Relaxed crystal structures

Ti9N8 (P-31m), relaxed in r2SCAN:
{"group": "P-31m", "cell": {"a": 5.177, "c": 7.333}, "sites": [["Ti", "6k", 0.3496, 0, 0.1697], ["Ti", "1b", 0, 0, 0.5], ["Ti", "2d", "1/3", "2/3", 0.5], ["N", "2c", "1/3", "2/3", 0], ["N", "6k", 0.6706, 0, 0.3323]]}

Ti8N7 (Fmmm), relaxed in r2SCAN:
{"group": "Fmmm", "cell": {"a": 5.96, "b": 11.953, "c": 8.484}, "sites": [["Ti", "8i", 0, 0, 0.2621], ["Ti", "16o", 0.2565, 0.1282, 0], ["Ti", "8c", 0, 0.25, 0.25], ["N", "4b", 0, 0, 0.5], ["N", "8h", 0, 0.25, 0], ["N", "16k", 0.25, 0.1245, 0.25]]}
